Relaxed structures from a DFT study of SiH2N(C(CH3)(NCH3))(CH3) adsorbed on Si-terminated NiSi2(111)

They can include metastable forms and reference structures, such as a clean host or a free molecule. Learned potentials proposed many of the starting structures, and made any amorphous part.

A slab (C4H11N2Ni36Si73), relaxed in rev-vdW-DF2 with the first 54 atoms held:
126
Lattice="11.5344 0 0 -5.7672 9.9891 0 0 0 27.5" pbc="T T F"
Si 0 2.22 6
Si 3.845 2.22 6
Si 7.69 2.22 6
Si -1.922 5.55 6
Si 1.922 5.55 6
Si 5.767 5.55 6
Si -3.845 8.879 6
Si 0 8.879 6
Si 3.845 8.879 6
Ni 1.922 1.11 6.785
Ni 5.767 1.11 6.785
Ni 9.612 1.11 6.785
Ni 0 4.44 6.785
Ni 3.845 4.44 6.785
Ni 7.69 4.44 6.785
Ni -1.922 7.769 6.785
Ni 1.922 7.769 6.785
Ni 5.767 7.769 6.785
Si 0 0 7.57
Si 3.845 0 7.57
Si 7.69 0 7.57
Si -1.922 3.33 7.57
Si 1.922 3.33 7.57
Si 5.767 3.33 7.57
Si -3.845 6.659 7.57
Si 0 6.659 7.57
Si 3.845 6.659 7.57
Si 1.922 1.11 9.139
Si 5.767 1.11 9.139
Si 9.612 1.11 9.139
Si 0 4.44 9.139
Si 3.845 4.44 9.139
Si 7.69 4.44 9.139
Si -1.922 7.769 9.139
Si 1.922 7.769 9.139
Si 5.767 7.769 9.139
Ni 0 0 9.924
Ni 3.845 0 9.924
Ni 7.69 0 9.924
Ni -1.922 3.33 9.924
Ni 1.922 3.33 9.924
Ni 5.767 3.33 9.924
Ni -3.845 6.659 9.924
Ni 0 6.659 9.924
Ni 3.845 6.659 9.924
Si 0 2.22 10.709
Si 3.845 2.22 10.709
Si 7.69 2.22 10.709
Si -1.922 5.55 10.709
Si 1.922 5.55 10.709
Si 5.767 5.55 10.709
Si -3.845 8.879 10.709
Si 0 8.879 10.709
Si 3.845 8.879 10.709
Si -1.889 3.314 12.268
Si 1.954 3.315 12.271
Si 5.796 3.317 12.269
Si -3.817 6.637 12.275
Si 0.037 6.636 12.276
Si 3.874 6.636 12.276
Si -5.731 9.967 12.272
Si -1.886 9.98 12.278
Si 1.956 9.966 12.27
Ni 7.725 2.203 13.043
Ni 0.033 2.2 13.053
Ni 3.878 2.223 13.084
Ni -1.889 5.531 13.062
Ni 1.962 5.521 13.08
Ni 5.794 5.523 13.08
Ni -3.8 8.856 13.055
Ni 0.037 8.853 13.061
Ni 3.881 8.861 13.056
Si 1.957 1.086 13.829
Si 5.805 1.088 13.824
Si 9.645 1.087 13.834
Si 0.034 4.418 13.847
Si 7.726 4.418 13.84
Si 5.806 7.75 13.834
Si 3.881 4.436 13.932
Si -1.881 7.745 13.856
Si 1.969 7.745 13.858
Si 0.036 2.178 15.421
Si 7.751 2.183 15.4
Si -1.87 5.522 15.447
Si 0.056 8.838 15.44
Si -3.777 8.85 15.434
Si 3.901 8.862 15.447
Si 3.885 2.235 15.456
Si 1.962 5.507 15.473
Si 5.827 5.53 15.473
Ni 1.982 1.087 16.123
Ni 5.806 1.084 16.115
Ni 9.655 1.084 16.143
Ni 0.044 4.402 16.148
Ni 7.745 4.4 16.139
Ni 5.829 7.752 16.118
Ni -1.859 7.731 16.167
Ni 1.989 7.731 16.162
Ni 3.904 4.477 16.337
Si -1.875 3.299 16.875
Si 1.903 3.258 16.931
Si 5.867 3.267 16.861
Si -3.792 6.633 16.904
Si 0.064 6.627 16.923
Si -5.705 9.963 16.873
Si -1.872 9.954 16.884
Si 1.955 9.974 16.85
Si 3.901 6.702 17.013
Si 3.717 4.146 18.604
N 4.157 7.015 18.84
H 4.311 9.151 19.004
H 2.667 8.458 19.053
H 3.929 2.777 19.178
H 2.611 4.845 19.346
C 3.705 8.302 19.374
N 5.137 5.024 19.462
C 5.091 6.345 19.555
H 7.193 4.522 19.669
H 6.036 3.203 19.947
C 6.214 4.272 20.108
H 6.068 8.153 20.201
H 7.072 6.69 20.269
C 6.058 7.083 20.434
H 3.726 8.29 20.472
H 6.237 4.467 21.192
H 5.819 6.948 21.502

A slab (C4H11N2Ni36Si73), relaxed in rev-vdW-DF2 with the first 54 atoms held:
126
Lattice="11.5344 0 0 -5.7672 9.9891 0 0 0 27.5" pbc="T T F"
Si 0 2.22 6
Si 3.845 2.22 6
Si 7.69 2.22 6
Si -1.922 5.55 6
Si 1.922 5.55 6
Si 5.767 5.55 6
Si -3.845 8.879 6
Si 0 8.879 6
Si 3.845 8.879 6
Ni 1.922 1.11 6.785
Ni 5.767 1.11 6.785
Ni 9.612 1.11 6.785
Ni 0 4.44 6.785
Ni 3.845 4.44 6.785
Ni 7.69 4.44 6.785
Ni -1.922 7.769 6.785
Ni 1.922 7.769 6.785
Ni 5.767 7.769 6.785
Si 0 0 7.57
Si 3.845 0 7.57
Si 7.69 0 7.57
Si -1.922 3.33 7.57
Si 1.922 3.33 7.57
Si 5.767 3.33 7.57
Si -3.845 6.659 7.57
Si 0 6.659 7.57
Si 3.845 6.659 7.57
Si 1.922 1.11 9.139
Si 5.767 1.11 9.139
Si 9.612 1.11 9.139
Si 0 4.44 9.139
Si 3.845 4.44 9.139
Si 7.69 4.44 9.139
Si -1.922 7.769 9.139
Si 1.922 7.769 9.139
Si 5.767 7.769 9.139
Ni 0 0 9.924
Ni 3.845 0 9.924
Ni 7.69 0 9.924
Ni -1.922 3.33 9.924
Ni 1.922 3.33 9.924
Ni 5.767 3.33 9.924
Ni -3.845 6.659 9.924
Ni 0 6.659 9.924
Ni 3.845 6.659 9.924
Si 0 2.22 10.709
Si 3.845 2.22 10.709
Si 7.69 2.22 10.709
Si -1.922 5.55 10.709
Si 1.922 5.55 10.709
Si 5.767 5.55 10.709
Si -3.845 8.879 10.709
Si 0 8.879 10.709
Si 3.845 8.879 10.709
Si -1.891 3.31 12.274
Si 1.954 3.313 12.277
Si 5.802 3.312 12.273
Si -3.804 6.636 12.265
Si 0.037 6.644 12.276
Si 3.881 6.642 12.275
Si -5.734 9.967 12.275
Si -1.89 9.972 12.278
Si 1.956 9.97 12.276
Ni -3.809 8.843 13.048
Ni 0.032 2.2 13.057
Ni 3.883 2.207 13.068
Ni 7.72 2.203 13.066
Ni -1.88 5.53 13.069
Ni 1.961 5.531 13.064
Ni 5.816 5.531 13.055
Ni 0.033 8.863 13.061
Ni 3.883 8.857 13.063
Si 1.962 1.076 13.811
Si 9.645 1.087 13.847
Si 0.044 4.416 13.849
Si 3.895 4.428 13.826
Si 5.809 7.745 13.85
Si 5.804 1.084 13.862
Si 7.734 4.42 13.854
Si -1.881 7.752 13.858
Si 1.958 7.756 13.851
Si 0.034 2.173 15.443
Si 7.729 2.19 15.448
Si -1.851 5.524 15.447
Si 1.985 5.545 15.449
Si 5.84 5.521 15.435
Si -3.795 8.831 15.437
Si 3.905 8.847 15.447
Si 3.891 2.202 15.459
Si 0.058 8.852 15.461
Ni 1.962 1.051 16.082
Ni 3.918 4.43 16.116
Ni 5.794 1.078 16.175
Ni 9.645 1.076 16.156
Ni 0.071 4.404 16.154
Ni 7.764 4.413 16.164
Ni 5.824 7.727 16.158
Ni -1.858 7.753 16.161
Ni 1.98 7.753 16.163
Si 1.998 3.282 16.84
Si -1.847 3.299 16.889
Si 5.83 3.311 16.888
Si -3.776 6.639 16.885
Si 0.059 6.618 16.889
Si 3.904 6.626 16.897
Si -5.707 9.954 16.878
Si 1.964 9.969 16.889
Si 3.842 0.012 16.98
H 0.016 9.333 18.933
N -1.998 9.883 18.859
Si 2.639 2.772 19.022
H 4.114 2.592 19.155
H -1.079 7.97 19.263
C -0.925 9.048 19.429
C 2.642 0.027 19.596
N 1.96 1.177 19.59
H -0.027 0.437 19.743
H 0.15 2.192 19.914
H -4.614 8.557 19.998
H 2.132 3.686 20.101
C 0.61 1.228 20.168
H -2.972 8.012 20.378
C -3.644 8.873 20.419
H -0.817 9.253 20.504
H 0.643 1.131 21.264
H -3.815 9.159 21.468

A slab (C4H11N2Ni36Si73), relaxed in rev-vdW-DF2 with the first 54 atoms held:
126
Lattice="11.5344 0 0 -5.7672 9.9891 0 0 0 27.5" pbc="T T F"
Si 0 2.22 6
Si 3.845 2.22 6
Si 7.69 2.22 6
Si -1.922 5.55 6
Si 1.922 5.55 6
Si 5.767 5.55 6
Si -3.845 8.879 6
Si 0 8.879 6
Si 3.845 8.879 6
Ni 1.922 1.11 6.785
Ni 5.767 1.11 6.785
Ni 9.612 1.11 6.785
Ni 0 4.44 6.785
Ni 3.845 4.44 6.785
Ni 7.69 4.44 6.785
Ni -1.922 7.769 6.785
Ni 1.922 7.769 6.785
Ni 5.767 7.769 6.785
Si 0 0 7.57
Si 3.845 0 7.57
Si 7.69 0 7.57
Si -1.922 3.33 7.57
Si 1.922 3.33 7.57
Si 5.767 3.33 7.57
Si -3.845 6.659 7.57
Si 0 6.659 7.57
Si 3.845 6.659 7.57
Si 1.922 1.11 9.139
Si 5.767 1.11 9.139
Si 9.612 1.11 9.139
Si 0 4.44 9.139
Si 3.845 4.44 9.139
Si 7.69 4.44 9.139
Si -1.922 7.769 9.139
Si 1.922 7.769 9.139
Si 5.767 7.769 9.139
Ni 0 0 9.924
Ni 3.845 0 9.924
Ni 7.69 0 9.924
Ni -1.922 3.33 9.924
Ni 1.922 3.33 9.924
Ni 5.767 3.33 9.924
Ni -3.845 6.659 9.924
Ni 0 6.659 9.924
Ni 3.845 6.659 9.924
Si 0 2.22 10.709
Si 3.845 2.22 10.709
Si 7.69 2.22 10.709
Si -1.922 5.55 10.709
Si 1.922 5.55 10.709
Si 5.767 5.55 10.709
Si -3.845 8.879 10.709
Si 0 8.879 10.709
Si 3.845 8.879 10.709
Si -1.891 3.311 12.273
Si 1.953 3.317 12.265
Si 5.798 3.31 12.277
Si -3.812 6.642 12.275
Si 0.038 6.641 12.275
Si 3.882 6.641 12.276
Si -5.733 9.969 12.276
Si -1.891 9.968 12.275
Si 1.956 9.968 12.278
Ni 3.864 2.205 13.044
Ni 0.039 2.206 13.054
Ni 7.727 2.199 13.065
Ni -1.883 5.529 13.06
Ni 1.967 5.529 13.073
Ni 5.803 5.527 13.062
Ni -3.81 8.861 13.066
Ni 0.036 8.856 13.063
Ni 3.883 8.857 13.065
Si 1.959 1.09 13.849
Si 5.792 1.097 13.812
Si 9.656 1.089 13.826
Si 0.043 4.422 13.848
Si 7.726 4.423 13.849
Si 3.893 4.413 13.87
Si -1.887 7.747 13.853
Si 1.962 7.749 13.851
Si 5.811 7.741 13.854
Si 0.062 2.194 15.427
Si 3.875 2.184 15.436
Si -1.867 5.518 15.436
Si 7.741 2.179 15.458
Si 2.003 5.523 15.453
Si 5.828 5.513 15.464
Si -3.784 8.848 15.454
Si 0.038 8.844 15.453
Si 3.927 8.835 15.451
Ni 5.787 1.088 16.082
Ni 9.682 1.08 16.118
Ni 1.963 1.076 16.158
Ni 0.072 4.42 16.155
Ni 3.927 4.391 16.182
Ni 7.744 4.392 16.155
Ni -1.874 7.726 16.167
Ni 1.987 7.746 16.156
Ni 5.838 7.729 16.166
Si -1.857 3.3 16.835
Si 1.968 9.982 16.845
Si 1.984 3.295 16.877
Si -3.787 6.61 16.894
Si 0.067 6.642 16.886
Si 3.9 6.632 16.902
Si -5.721 9.961 16.895
Si -1.863 9.976 16.912
Si 5.842 3.245 16.994
N 5.931 3.327 18.895
Si 7.405 0.553 19.086
H 3.869 3.621 19.094
H 4.793 5.107 19.361
N 7.926 2.267 19.476
C 4.793 4.018 19.535
H 5.99 0.482 19.56
H 9.913 1.591 19.602
C 7.087 3.307 19.587
H -1.795 3.337 19.828
H 8.285 5.018 19.861
C 9.281 2.366 20.053
H 2.512 9.796 20.052
C 7.497 4.48 20.423
H 4.785 3.808 20.614
H 6.674 5.183 20.568
H 9.25 2.208 21.144
H 7.915 4.19 21.396
